Relaxed point defects in K2BeS2 (Ibam)

Each is one defect in a periodic cell, named by the atoms that it adds and removes. Nearby atoms may have rearranged, and its site needn't be the most stable one. Unless it was free, the lattice is the bulk crystal's, which may come from another functional.

One S vacancy (Be10K20S19, charge +2), relaxed in r2SCAN:
49
Lattice="-3.2784 6.2166 8.6528 3.2784 6.2166 -8.6528 -9.8351 6.2166 -2.8843" pbc="T T T"
Be -6.751 12.177 -9.781
S -5.39 11.268 -8.65
S -7.62 13.615 -8.701
Be -6.532 12.442 -7.162
K -7.549 8.073 -5.863
S -4.392 7.394 -5.775
K -1.125 8.045 -5.764
K -4.351 10.602 -5.775
S -7.674 11.262 -5.798
S -5.437 13.598 -5.77
Be -3.293 6.218 -4.328
Be -6.557 12.439 -4.338
K -2.312 10.551 -2.967
K -1.149 4.421 -2.869
S -4.429 5.081 -2.87
S -2.157 7.386 -2.874
K 1.076 8.039 -2.891
K -5.286 8.107 -2.883
K -8.808 10.761 -2.908
S -5.459 11.261 -2.904
S -7.657 13.624 -2.904
K -4.398 14.289 -2.886
K -7.6 16.75 -2.875
Be -6.56 12.427 -1.451
Be -3.286 6.221 -1.424
K -2.302 1.81 0.001
K -5.417 4.371 0.027
S -2.176 5.033 0.01
S -4.382 7.4 0.026
K -1.09 8.066 -0.002
K -10.906 10.62 -0.006
K -4.396 10.611 0.01
S -7.677 11.239 -0.027
S -0.893 11.407 -0.006
S -5.454 13.587 -0.008
K -8.715 14.243 -0.037
K -7.582 8.066 0.087
Be -6.569 12.424 1.434
Be -3.267 6.223 1.45
S -4.365 5.065 2.93
S -2.138 7.405 2.877
K -5.47 8.035 2.903
K -8.704 10.596 2.874
S -5.477 11.249 2.889
S -11.922 11.285 2.885
K -2.354 10.545 2.97
Be -3.225 6.241 4.278
S -4.306 7.424 5.823
Be -3.449 5.975 6.899

One S vacancy (Be10K20S19, charge -2), relaxed in r2SCAN:
49
Lattice="-3.2784 6.2166 8.6528 3.2784 6.2166 -8.6528 -9.8351 6.2166 -2.8843" pbc="T T T"
Be -6.709 12.224 -10.394
S -5.511 11.217 -8.768
Be -6.576 12.45 -7.332
S 2.111 7.309 -5.885
S -5.426 13.697 -5.898
S -4.257 7.451 -5.751
K -1.033 8.033 -5.756
K -4.451 10.647 -5.828
S -7.605 11.345 -5.804
K -8.723 14.248 -5.792
K -7.855 7.965 -5.412
Be -6.487 12.564 -4.381
Be -3.197 6.212 -4.315
S -4.327 5.061 -2.889
K -5.16 8.251 -2.885
K -2.227 10.518 -2.9
K -8.633 10.773 -2.902
S -5.328 11.483 -2.928
S -7.563 13.77 -2.898
K -4.294 14.357 -2.909
K -1.034 4.317 -2.816
S -2.054 7.318 -2.845
Be -6.48 12.577 -1.458
Be -3.256 6.189 -1.4
K -7.83 8.003 -0.364
K -2.089 1.814 -0.031
K -5.52 4.429 -0.025
S -2.229 4.987 0.045
S -4.367 7.36 0.039
K -10.921 10.55 0.029
K -4.53 10.559 -0.028
S -1.437 10.961 0.012
S -7.62 11.385 0.004
S -5.363 13.678 0.008
K -1.051 7.924 0.073
K -8.799 14.272 0.068
Be -6.496 12.509 1.441
Be -3.298 6.176 1.489
S -4.437 5.006 2.905
K -5.477 8.009 2.872
K -2.199 10.524 2.946
K -8.725 10.703 2.856
S -5.41 11.248 2.891
S -2.185 7.311 2.982
Be -3.322 6.149 4.423
S -4.46 7.265 5.846
K -10.841 10.808 5.751
S -2.251 4.945 5.85
Be -3.445 5.984 7.479

One S vacancy (Be10K20S19, charge -1, atomic moments summing to 0.5 μB), relaxed in r2SCAN:
49
Lattice="-3.2784 6.2166 8.6528 3.2784 6.2166 -8.6528 -9.8351 6.2166 -2.8843" pbc="T T T"
Be -6.668 12.332 -10.35
S -5.494 11.249 -8.756
Be -6.574 12.449 -7.313
S 2.141 7.359 -5.874
S -5.434 13.651 -5.871
S -4.337 7.403 -5.752
K -1.069 8.033 -5.763
K -4.43 10.628 -5.82
S -7.641 11.306 -5.802
K -8.723 14.263 -5.804
K -7.742 7.984 -5.506
Be -6.523 12.505 -4.372
Be -3.226 6.203 -4.318
K -1.05 4.347 -2.868
S -4.335 5.039 -2.878
S -2.088 7.343 -2.858
K -5.195 8.196 -2.875
K -8.679 10.645 -2.899
K -2.189 10.579 -2.89
S -5.364 11.412 -2.92
S -7.637 13.679 -2.908
K -4.343 14.307 -2.915
Be -6.528 12.513 -1.464
Be -3.242 6.189 -1.408
K -7.753 8.008 -0.265
K -2.212 1.8 -0.014
K -5.484 4.418 0
S -2.152 5.013 0.035
S -4.347 7.362 0.04
K -1.064 7.994 0.046
K -4.496 10.568 -0.016
S -1.369 11.083 0.002
S -7.657 11.322 -0.007
S -5.429 13.649 0.004
K -8.769 14.273 0.03
K -10.928 10.571 0.055
Be -6.543 12.469 1.439
Be -3.261 6.188 1.491
S -4.399 5.021 2.914
K -5.471 8.006 2.882
K -8.736 10.644 2.875
K -2.188 10.571 2.9
S -5.44 11.242 2.879
S -2.162 7.348 2.966
S -12.045 11.219 2.982
Be -3.283 6.187 4.417
S -4.407 7.344 5.842
K -10.856 10.736 5.768
Be -3.388 6.104 7.451

One Be vacancy (Be9K20S20, charge -2), loosely relaxed in r2SCAN:
49
Lattice="-3.2784 6.2166 8.6528 3.2784 6.2166 -8.6528 -9.8351 6.2166 -2.8843" pbc="T T T"
S -5.381 11.105 -8.296
S -7.733 13.796 -8.297
Be -6.566 12.466 -7.081
K -7.615 8.185 -6.001
S -4.369 7.349 -5.749
K -1.033 8.011 -5.72
K -4.342 10.588 -5.593
S -7.743 11.364 -5.639
S -5.381 13.608 -5.622
K -8.781 14.403 -5.538
Be -3.278 6.164 -4.326
Be -6.555 12.474 -4.242
S -8.657 7.578 -3.238
K -2.222 10.588 -3.076
K -1.031 4.352 -2.906
S -4.429 5.005 -2.898
S -2.187 7.348 -2.901
K -5.522 8.008 -2.931
K -8.738 10.651 -2.838
S -5.463 11.252 -2.799
S -7.622 13.669 -2.758
K -4.322 14.258 -2.761
K -7.942 17.045 -2.673
Be -3.316 6.168 -1.482
Be -6.536 12.419 -1.359
S -1.166 11.103 -0.346
K -7.953 7.859 -0.186
S -2.186 4.994 -0.052
S -4.467 7.317 -0.069
K -5.516 4.306 -0.008
K -1.12 8.004 -0.049
K -4.32 10.523 0.014
S -7.65 11.208 0.05
S -5.37 13.533 0.072
K -8.717 14.22 0.054
K -1.885 1.642 0.188
Be -3.3 6.202 1.36
Be -6.525 12.384 1.483
K -1.896 10.829 2.676
K -1.098 4.438 2.84
S -4.375 5.036 2.801
S -2.214 7.455 2.758
K -5.513 8.041 2.763
S -11.933 11.363 2.758
K -8.807 10.568 2.905
S -5.407 11.224 2.897
Be -3.282 6.258 4.243
S -4.457 7.391 5.621
Be -3.272 6.251 7.082

One interstitial S atom (Be10K20S21, charge -2), relaxed in r2SCAN:
51
Lattice="-3.2784 6.2166 8.6528 3.2784 6.2166 -8.6528 -9.8351 6.2166 -2.8843" pbc="T T T"
Be -6.653 12.588 -10.032
S -5.455 11.236 -8.725
S -7.436 13.815 -8.472
Be -6.419 12.448 -7.22
S -4.333 7.324 -5.851
K -4.65 10.312 -5.914
S -7.65 11.356 -5.78
K -0.941 7.966 -5.676
S -5.104 13.344 -5.716
K -8.354 14.499 -5.736
K 1.098 4.521 -5.626
Be -3.279 6.246 -4.375
Be -6.472 12.397 -4.314
K -2.697 11.192 -3.611
S -2.312 7.495 -2.996
K -5.583 7.925 -3.03
K -8.677 10.614 -3.01
K -1.1 4.526 -2.922
S -4.395 5.028 -2.924
S -8.827 7.42 -2.889
S -5.565 11.122 -2.899
S -7.558 13.636 -2.902
K -4.455 14.346 -2.824
S -0.316 10.616 -2.212
Be -3.3 6.303 -1.537
Be -6.5 12.415 -1.449
K -10.55 10.696 -0.494
K -1.094 8.428 -0.306
S -1.996 5.303 -0.189
S -4.508 7.296 -0.055
K -4.338 10.481 -0.056
S -7.488 11.199 -0.053
K -5.46 4.405 0.029
K -7.57 7.999 -0.04
S -5.41 13.63 -0.011
K -8.831 14.091 -0.017
K -2.318 2.216 0.246
S -1.62 11.736 0.403
Be -3.018 6.382 1.34
Be -6.463 12.44 1.404
S -10.711 11.437 2.208
S -2.051 7.802 2.45
K -11.437 14.254 2.71
S -3.833 4.888 2.848
K -8.196 10.254 2.809
S -5.322 11.281 2.869
K -5.081 7.924 2.998
Be -2.78 4.982 4.703
K -10.962 10.799 5.465
S -4.703 7.672 6.062
Be -3.91 6.249 7.384

One interstitial S atom (Be10K20S21, charge -1, atomic moments summing to 0.7 μB), relaxed in r2SCAN:
51
Lattice="-3.2784 6.2166 8.6528 3.2784 6.2166 -8.6528 -9.8351 6.2166 -2.8843" pbc="T T T"
Be -6.649 12.518 -10.064
S -5.453 11.243 -8.732
S -7.524 13.741 -8.565
Be -6.456 12.433 -7.244
K -4.427 10.457 -5.873
S -4.399 7.361 -5.84
K -0.984 7.974 -5.752
S -7.638 11.316 -5.807
S -5.207 13.435 -5.771
K -8.516 14.339 -5.823
Be -3.287 6.274 -4.384
Be -6.49 12.424 -4.356
K -2.609 10.839 -3.098
S -2.264 7.516 -2.987
K -5.575 7.969 -3.003
K -8.685 10.633 -3.01
K -1.102 4.488 -2.939
S -4.361 5.048 -2.931
S -8.795 7.387 -2.891
S -5.55 11.183 -2.911
S -7.579 13.658 -2.944
K -4.366 14.28 -2.874
S 0.084 10.691 -2.128
Be -3.288 6.311 -1.537
Be -6.54 12.456 -1.478
K -10.648 10.663 -0.471
K -1.023 8.375 -0.263
S -2.064 5.238 -0.172
S -4.48 7.352 -0.064
S -7.582 11.259 -0.063
K -8.773 14.219 -0.065
K -5.409 4.43 0.019
K -7.612 8.029 -0.031
K -4.452 10.536 0
S -5.448 13.658 -0.029
K -2.32 2.11 0.139
S -1.592 11.616 0.267
Be -3.054 6.407 1.308
Be -6.531 12.48 1.397
S -10.909 11.398 2.268
S -2.011 7.681 2.503
K -11.234 14.319 2.722
K -8.275 10.322 2.822
S -4.058 4.914 2.902
S -5.372 11.314 2.858
K -5.13 7.928 2.989
K -2.207 10.684 2.969
Be -2.983 5.227 4.6
K -10.801 10.743 5.665
S -4.534 7.551 5.964
Be -3.697 6.325 7.429

One interstitial K atom (Be10K21S20, charge +1), loosely relaxed in r2SCAN:
51
Lattice="-3.2784 6.2166 8.6528 3.2784 6.2166 -8.6528 -9.8351 6.2166 -2.8843" pbc="T T T"
Be -6.605 12.422 -10.105
S -5.43 11.325 -8.668
Be -6.587 12.427 -7.215
S 2.092 7.321 -5.767
S -4.332 7.422 -5.771
K -4.398 10.609 -5.767
S -7.736 11.317 -5.761
S -5.429 13.541 -5.781
K -1.123 8.03 -5.741
K -8.029 8.308 -5.645
Be -3.262 6.226 -4.299
Be -6.562 12.418 -4.327
K -1.158 4.399 -2.868
S -4.401 5.048 -2.885
S -8.817 7.416 -2.891
S -2.175 7.396 -2.872
K -5.518 8.027 -2.909
K 1.069 8.033 -2.863
K -2.25 10.574 -2.889
S -5.468 11.228 -2.894
S -7.626 13.63 -2.89
K -4.378 14.225 -2.879
K -7.644 16.903 -2.938
K -8.798 10.678 -2.841
Be -6.519 12.411 -1.467
Be -3.309 6.246 -1.449
K -8.401 14.53 -0.134
K -2.235 1.783 -0.016
K -5.452 4.399 -0.03
S -2.215 5.051 -0.011
S -4.438 7.395 -0.022
K -7.674 8.025 -0.033
K -1.096 8.027 0.019
K -4.358 10.574 -0.007
S -7.601 11.212 0.001
S -1.137 11.224 -0.001
S -5.405 13.576 -0.006
Be -3.35 6.231 1.404
K -9.869 12.444 1.419
Be -6.5 12.417 1.444
K -1.459 4.114 2.757
S -4.465 5.045 2.858
S -2.29 7.433 2.873
K -5.484 8.032 2.854
K -2.211 10.61 2.873
S -5.428 11.256 2.9
K -8.445 10.339 3.006
Be -3.383 6.203 4.314
S -2.267 5.009 5.756
S -4.479 7.357 5.764
Be -3.366 6.196 7.225

One interstitial Be atom (Be11K20S20, charge +2), loosely relaxed in r2SCAN:
51
Lattice="-3.2784 6.2166 8.6528 3.2784 6.2166 -8.6528 -9.8351 6.2166 -2.8843" pbc="T T T"
Be -6.569 12.454 -10.057
S -5.366 11.38 -8.671
Be -6.553 12.412 -7.213
S -4.978 7.254 -5.949
S 2.02 7.214 -5.771
K -1.15 7.927 -5.796
K -4.484 10.433 -5.751
S -7.741 11.376 -5.758
S -5.293 13.427 -5.767
K -8.702 14.401 -5.843
K -7.82 8.365 -5.537
Be -6.543 12.45 -4.364
Be -3.336 6.061 -4.219
K -1.052 4.42 -2.955
S -2.307 7.431 -2.994
S -7.559 13.756 -2.984
K -2.199 10.663 -2.947
K -4.255 14.239 -2.888
S -4.422 5.024 -2.785
S -8.834 7.547 -2.784
K -5.539 7.997 -2.838
K -8.769 10.784 -2.838
S -5.536 11.237 -2.793
Be -6.47 12.664 -1.621
Be -3.279 6.244 -1.45
K -8.558 14.592 -0.231
S -2.135 5.023 -0.115
K -1.018 8.001 -0.05
S -1.026 11.244 -0.091
K -2.316 1.811 0.008
S -5.607 13.532 0.043
K -5.506 4.418 0.056
S -4.252 7.427 0.1
K -7.683 8.188 0.071
K -4.355 10.66 0.056
S -8.29 11.372 0.233
Be -3.231 6.048 1.31
Be -9.825 12.393 1.433
Be -6.889 12.393 1.452
K -1.214 3.995 2.609
S -11.346 11.358 2.617
S -4.159 5.047 2.892
K -5.398 7.921 2.911
K -2.07 10.436 2.865
S -5.658 11.267 2.867
S -1.55 7.26 3.066
K -8.6 10.211 3.133
Be -2.92 6.172 4.307
S -4.212 7.312 5.72
K -10.902 10.784 5.699
Be -3.386 6.468 7.406

S in place of one K atom (Be10K19S21, charge +1), loosely relaxed in r2SCAN:
50
Lattice="-3.2784 6.2166 8.6528 3.2784 6.2166 -8.6528 -9.8351 6.2166 -2.8843" pbc="T T T"
Be -6.556 12.367 -10.106
S -7.642 13.629 -8.643
S -5.502 11.201 -8.518
Be -6.334 12.695 -7.434
S -4.425 7.375 -5.793
K -1.113 8.059 -5.827
K -4.199 10.503 -5.751
S -5.444 13.533 -5.752
K -7.685 7.936 -5.666
S -7.768 11.135 -5.342
Be -3.318 6.222 -4.339
Be -6.244 12.303 -4.311
S -8.869 11.672 -3.618
S -4.49 5.056 -2.918
S -2.236 7.385 -2.903
K 1.01 8 -2.919
K -5.523 8.094 -2.909
S -7.801 13.351 -2.891
K -7.668 16.773 -2.854
K -1.207 4.382 -2.797
S -8.698 7.244 -2.835
K -2.115 10.564 -2.842
S -5.238 11.336 -2.847
K -4.177 14.299 -2.826
Be -3.38 6.219 -1.454
Be -6.47 12.276 -1.356
K -7.548 8.168 -0.168
K -10.791 10.654 -0.212
S -5.513 13.668 -0.077
K -2.047 1.869 0.003
K -5.494 4.432 0.009
S -2.365 5.013 -0.017
S -4.455 7.426 0.004
K -1.237 7.986 -0.033
S -7.605 11.226 0
K -8.821 14.167 0.047
K -4.292 10.605 0.064
S -1.122 11.186 0.071
Be -3.344 6.196 1.447
Be -6.577 12.43 1.436
K -8.765 10.617 2.848
S -4.411 5.035 2.91
S -2.173 7.364 2.893
K -5.416 8.048 2.904
S -11.984 11.179 2.891
S -5.432 11.291 2.883
K -2.211 10.6 2.976
Be -3.259 6.164 4.335
S -4.336 7.344 5.81
Be -3.253 6.13 7.253

S in place of one K atom (Be10K19S21, charge +3), loosely relaxed in r2SCAN:
50
Lattice="-3.2784 6.2166 8.6528 3.2784 6.2166 -8.6528 -9.8351 6.2166 -2.8843" pbc="T T T"
Be -6.57 12.416 -10.148
S -5.461 11.274 -8.588
Be -6.312 12.741 -7.503
K -1.084 8.042 -5.859
S -4.447 7.375 -5.781
S 2.183 7.437 -5.783
K -4.273 10.549 -5.763
K -7.719 7.917 -5.718
S -5.624 13.488 -5.711
S -8.055 11.049 -5.12
Be -3.288 6.236 -4.424
Be -6.463 12.274 -4.255
K -1.23 4.25 -3.056
S -8.733 11.152 -3.126
S -2.195 7.421 -2.978
K -5.646 8.161 -3.047
S -4.388 5.017 -2.886
S -8.739 7.301 -2.908
K 1.014 7.987 -2.941
K -2.177 10.582 -2.876
K -7.682 16.806 -2.898
S -5.356 11.29 -2.832
S -7.985 13.162 -2.83
K -4.28 14.205 -2.83
Be -3.493 6.463 -1.804
Be -6.503 12.261 -1.295
K -7.542 8.176 -0.273
S -0.876 4.982 -0.133
S -5.549 13.671 -0.073
K -2.041 1.892 -0.037
K -5.543 4.43 -0.024
S -4.232 7.252 -0.043
K -1.228 8.124 -0.028
K -10.841 10.644 0.041
S -1.144 11.236 0.037
K -4.295 10.607 0.054
S -7.649 11.213 0.054
K -8.82 14.222 0.069
Be -6.6 12.446 1.433
Be -3.491 6.483 1.726
S -4.358 5.03 2.8
S -5.442 11.303 2.833
S -2.216 7.458 2.918
K -5.665 8.097 2.914
K -8.788 10.599 2.874
K -2.186 10.673 2.937
Be -3.302 6.174 4.358
S -4.438 7.31 5.733
S -2.218 4.966 5.764
Be -3.315 6.152 7.21

S in place of one K atom (Be10K19S21, charge -1), loosely relaxed in r2SCAN:
50
Lattice="-3.2784 6.2166 8.6528 3.2784 6.2166 -8.6528 -9.8351 6.2166 -2.8843" pbc="T T T"
Be -6.634 12.311 -10.032
S -5.431 11.252 -8.663
Be -6.529 12.474 -7.214
S 2.16 7.362 -5.824
K -4.385 10.685 -5.767
S -7.57 11.312 -5.812
S -5.447 13.705 -5.793
K -8.71 14.253 -5.803
S -4.352 7.486 -5.736
K -7.706 8.12 -5.72
K -1.055 8.128 -5.748
Be -3.27 6.277 -4.277
Be -6.567 12.427 -4.282
S -4.519 5.173 -2.907
S -8.739 7.138 -2.912
K -5.596 8.223 -2.899
S -8.738 9.22 -2.919
K -2.231 10.58 -2.917
S -5.31 11.393 -2.878
S -7.689 13.577 -2.87
K -4.357 14.369 -2.877
K -7.641 16.714 -2.922
S -2.165 7.419 -2.837
K -0.835 4.46 -2.514
Be -6.539 12.433 -1.455
Be -3.401 6.294 -1.445
K -10.602 10.651 -0.422
K -7.72 8.151 -0.084
K -2.053 1.9 -0.028
K -5.521 4.442 -0.007
S -2.422 5.07 -0.016
S -4.491 7.503 0.01
K -1.067 7.92 0.013
K -4.348 10.692 0.033
S -1.087 11.151 -0.023
S -5.379 13.689 0.018
K -8.715 14.248 0.024
S -7.528 11.327 0.08
Be -3.382 6.259 1.433
Be -6.485 12.516 1.487
K -8.739 10.718 2.838
S -4.487 5.113 2.883
S -2.158 7.373 2.868
K -5.495 8.131 2.912
K -2.228 10.581 2.941
S -5.39 11.335 2.976
Be -3.27 6.19 4.269
S -2.165 4.996 5.682
S -4.378 7.361 5.766
Be -3.341 6.087 7.079

S in place of one K atom (Be10K19S21, charge -3), loosely relaxed in r2SCAN:
50
Lattice="-3.2784 6.2166 8.6528 3.2784 6.2166 -8.6528 -9.8351 6.2166 -2.8843" pbc="T T T"
Be -6.511 12.122 -10.193
S -5.436 11.134 -8.658
Be -6.485 12.476 -7.284
S 2.185 7.274 -5.89
S -7.531 11.369 -5.866
S -5.414 13.751 -5.855
K -0.97 8.17 -5.793
K -4.425 10.71 -5.758
K -8.663 14.209 -5.816
S -4.315 7.535 -5.707
K -8 8.341 -5.437
Be -3.251 6.312 -4.263
Be -6.626 12.342 -4.223
S -4.511 5.171 -2.951
S -8.603 6.78 -2.971
K -7.52 16.55 -2.979
K -5.765 8.258 -2.927
S -8.942 10.094 -2.904
K -2.232 10.532 -2.913
S -5.26 11.39 -2.862
S -2.169 7.423 -2.799
S -7.568 13.627 -2.844
K -4.314 14.323 -2.83
K -0.84 4.536 -2.45
Be -6.558 12.391 -1.451
Be -3.499 6.31 -1.437
K -7.948 8.344 -0.409
K -10.656 10.708 -0.45
K -1.611 2.037 -0.051
K -5.63 4.436 -0.044
S -2.648 5.046 -0.012
S -4.618 7.542 -0.029
K -0.902 7.585 0.02
S -1.137 10.928 -0.047
S -5.339 13.701 0.047
K -4.337 10.702 0.052
K -8.78 14.208 0.077
S -7.503 11.394 0.161
Be -3.523 6.276 1.401
Be -6.439 12.562 1.519
S -2.251 7.381 2.845
K -8.763 10.761 2.829
S -4.604 5.139 2.867
K -5.552 8.171 2.891
K -2.18 10.565 2.921
S -5.325 11.391 3.017
Be -3.326 6.169 4.263
S -2.188 4.886 5.558
S -4.395 7.256 5.776
Be -3.238 5.892 7.156

S in place of one K atom (Be10K19S21, charge +2, atomic moments summing to 0.7 μB), loosely relaxed in r2SCAN:
50
Lattice="-3.2784 6.2166 8.6528 3.2784 6.2166 -8.6528 -9.8351 6.2166 -2.8843" pbc="T T T"
Be -6.58 12.39 -10.162
S -5.439 11.283 -8.634
Be -6.296 12.741 -7.536
S -4.424 7.407 -5.765
S 2.17 7.429 -5.807
K -1.073 8.056 -5.792
S -5.627 13.467 -5.765
K -7.704 7.962 -5.723
K -4.359 10.612 -5.731
K -8.753 14.248 -5.723
S -8.145 11.101 -5.083
Be -3.281 6.25 -4.417
Be -6.591 12.439 -4.072
S -8.889 10.556 -3.234
K -1.262 4.202 -3.074
S -2.149 7.404 -2.953
K -5.625 8.167 -3.016
S -4.407 5.057 -2.888
S -8.756 7.289 -2.925
K -2.222 10.559 -2.878
K -7.64 16.82 -2.91
S -5.401 11.268 -2.839
S -7.597 13.717 -2.81
K -4.396 14.252 -2.82
Be -3.459 6.454 -1.79
Be -6.574 12.432 -1.393
K -7.576 8.263 -0.258
S -0.982 4.756 -0.156
K -2.167 1.769 -0.049
K -5.538 4.375 -0.027
S -4.21 7.258 -0.039
K -1.011 7.967 -0.012
K -4.348 10.628 0.011
K -10.805 10.657 0.001
S -1.125 11.19 0.018
S -7.664 11.308 0.028
S -5.406 13.622 0.029
K -8.733 14.258 0.012
Be -6.557 12.446 1.423
Be -3.483 6.486 1.734
S -4.378 5.038 2.803
S -2.208 7.462 2.927
K -5.71 8.056 2.91
K -8.765 10.599 2.869
K -2.201 10.663 2.937
S -5.469 11.261 2.866
Be -3.314 6.182 4.359
S -2.207 4.985 5.729
S -4.466 7.295 5.737
Be -3.316 6.122 7.185

S in place of one K atom (Be10K19S21, charge -2, atomic moments summing to 0.6 μB), loosely relaxed in r2SCAN:
50
Lattice="-3.2784 6.2166 8.6528 3.2784 6.2166 -8.6528 -9.8351 6.2166 -2.8843" pbc="T T T"
Be -6.57 12.229 -10.131
S -5.431 11.188 -8.663
Be -6.512 12.461 -7.252
S 2.186 7.32 -5.852
K -1.013 8.143 -5.774
K -4.399 10.689 -5.767
S -7.542 11.319 -5.836
S -5.443 13.723 -5.814
K -8.699 14.224 -5.831
S -4.349 7.509 -5.721
K -7.837 8.17 -5.613
Be -3.266 6.288 -4.276
Be -6.58 12.411 -4.281
K -7.601 16.618 -2.951
S -4.522 5.175 -2.927
S -8.653 6.921 -2.942
K -5.721 8.245 -2.916
S -8.786 9.673 -2.916
K -2.234 10.562 -2.924
S -5.303 11.406 -2.878
S -7.714 13.542 -2.872
K -4.326 14.36 -2.859
S -2.16 7.418 -2.838
K -0.795 4.49 -2.445
Be -3.437 6.31 -1.458
Be -6.556 12.43 -1.455
K -10.593 10.68 -0.47
K -7.82 8.199 -0.223
K -1.874 1.938 -0.042
K -5.554 4.457 -0.034
S -2.508 5.082 -0.019
S -4.538 7.532 -0.013
K -1.082 7.89 0.015
K -4.376 10.709 0.034
S -1.176 11.074 -0.031
S -5.385 13.71 0.017
K -8.751 14.231 0.049
S -7.519 11.352 0.111
Be -3.437 6.274 1.422
Be -6.481 12.544 1.498
K -8.768 10.742 2.832
S -4.543 5.125 2.864
S -2.196 7.373 2.868
K -5.52 8.147 2.903
K -2.212 10.581 2.933
S -5.373 11.363 2.978
Be -3.294 6.162 4.269
S -2.188 4.92 5.629
S -4.38 7.304 5.762
Be -3.29 5.998 7.138

S in place of one Be atom (Be9K20S21, charge +2), loosely relaxed in r2SCAN:
50
Lattice="-3.2784 6.2166 8.6528 3.2784 6.2166 -8.6528 -9.8351 6.2166 -2.8843" pbc="T T T"
S -6.633 12.249 -9.902
S -5.723 10.97 -8.328
Be -6.52 12.229 -6.801
K -7.38 8.222 -6.023
S 2.04 7.265 -5.857
S -4.355 7.405 -5.805
K -1.194 8.024 -5.788
S -5.442 13.582 -5.794
K -4.176 10.57 -5.576
S -7.818 11.326 -5.61
Be -3.3 6.229 -4.32
Be -6.565 12.481 -4.227
S -8.671 7.673 -3.266
S -4.441 5.082 -2.898
S -2.194 7.427 -2.872
K -5.464 8.102 -2.938
S -5.422 11.3 -2.888
S -7.614 13.712 -2.856
K -4.396 14.317 -2.903
K -1.201 4.406 -2.816
K 1.051 8.108 -2.804
K -8.798 10.722 -2.823
K -2.104 10.656 -2.819
Be -3.343 6.233 -1.455
Be -6.501 12.437 -1.432
K -2.19 1.856 -0.167
K -7.673 8.015 -0.123
K -5.418 4.288 -0.015
S -2.228 5.023 -0.018
S -4.485 7.336 -0.018
K -1.078 7.906 0.001
K -4.492 10.504 0.035
S -7.639 11.217 -0.009
S -5.383 13.545 0
K -8.73 14.09 -0.049
S -1.203 11.144 0.393
Be -3.326 6.187 1.4
Be -6.534 12.407 1.442
K -1.076 4.441 2.827
S -2.177 7.366 2.809
K -5.523 8.014 2.793
S -11.964 11.343 2.823
S -4.376 4.988 2.869
K -8.704 10.62 2.862
S -5.49 11.235 2.914
K -2.478 10.448 3.17
Be -3.285 6.225 4.207
S -4.45 7.427 5.606
K -10.881 10.798 5.689
Be -2.971 6.667 6.76

S in place of one Be atom (Be9K20S21, charge -2), loosely relaxed in r2SCAN:
50
Lattice="-3.2784 6.2166 8.6528 3.2784 6.2166 -8.6528 -9.8351 6.2166 -2.8843" pbc="T T T"
S -5.427 11.032 -8.185
S -7.957 13.58 -7.78
Be -6.534 12.298 -6.848
K -7.591 8.221 -6.125
S -4.344 7.318 -5.782
K -1.006 7.998 -5.773
S -5.316 13.535 -5.565
K -4.279 10.518 -5.513
S -7.718 11.282 -5.445
K -8.889 14.61 -5.233
Be -3.267 6.149 -4.354
Be -6.536 12.431 -4.147
S -8.59 7.545 -3.424
K -2.22 10.583 -3.159
K -0.949 4.381 -2.956
K -5.531 8.009 -2.991
S -4.458 4.996 -2.945
S -2.204 7.348 -2.936
S -5.398 11.228 -2.752
K -4.362 14.272 -2.814
K -8.795 10.509 -2.698
S -7.588 13.639 -2.685
K -7.946 17.13 -2.581
Be -3.325 6.14 -1.542
Be -6.499 12.366 -1.327
S -10.39 7.773 -0.992
S -1.078 10.999 -0.52
K -2.216 1.636 -0.42
S -2.21 4.969 -0.134
S -4.47 7.291 -0.121
K -1.134 7.922 -0.083
K -5.519 4.253 -0.031
K -7.661 7.769 -0.003
K -4.274 10.475 0.003
S -7.601 11.158 0.079
S -5.346 13.507 0.075
K -8.728 14.141 0.06
Be -3.303 6.158 1.289
Be -6.49 12.34 1.483
K -1.797 10.878 2.47
S -11.845 11.387 2.631
S -4.358 4.997 2.736
S -2.207 7.435 2.663
K -5.469 8.04 2.733
K -1.131 4.373 2.784
K -8.795 10.539 2.876
S -5.368 11.202 2.896
Be -3.24 6.235 4.142
S -4.423 7.355 5.489
Be -3.196 6.22 6.963

S in place of one Be atom (Be9K20S21, charge +1, atomic moments summing to 0.6 μB), loosely relaxed in r2SCAN:
50
Lattice="-3.2784 6.2166 8.6528 3.2784 6.2166 -8.6528 -9.8351 6.2166 -2.8843" pbc="T T T"
S -6.551 11.833 -10.112
S -5.465 10.677 -8.846
Be -6.955 12.949 -6.708
K -7.41 8.331 -6.07
S -4.343 7.411 -5.829
K -4.441 10.695 -5.804
K -1.138 8.105 -5.708
K 0.928 4.545 -5.567
S -7.761 11.432 -5.631
S -5.413 13.694 -5.641
S 1.988 7.655 -5.334
Be -3.289 6.23 -4.325
Be -6.523 12.498 -4.183
S -8.58 7.599 -3.277
S -4.411 5.04 -2.932
K -5.454 8.089 -2.935
K -2.219 10.694 -2.939
S -5.368 11.272 -2.886
K -1.155 4.416 -2.817
S -2.25 7.424 -2.826
K -8.731 10.656 -2.841
S -7.595 13.642 -2.764
K -4.297 14.296 -2.784
K 0.776 8.353 -2.539
Be -3.389 6.185 -1.452
Be -6.427 12.377 -1.392
K -7.888 7.89 -0.119
K -5.419 4.18 -0.045
S -2.288 4.948 0.009
S -4.585 7.257 -0.041
K -4.404 10.401 0.046
S -1.033 10.77 0.035
S -7.545 11.13 -0.001
S -5.273 13.466 0.045
K -8.825 13.869 -0.03
K -1.084 7.733 0.053
K -1.969 1.701 0.162
Be -3.431 6.184 1.396
Be -6.456 12.392 1.457
S -11.922 11.446 2.735
K -1.109 4.474 2.842
S -2.289 7.469 2.786
K -5.56 8.098 2.798
K -8.686 10.618 2.811
S -4.5 5.08 2.873
S -5.426 11.265 2.941
Be -3.346 6.296 4.196
K -10.735 10.69 5.528
S -4.453 7.472 5.671
Be -2.942 6.674 6.745
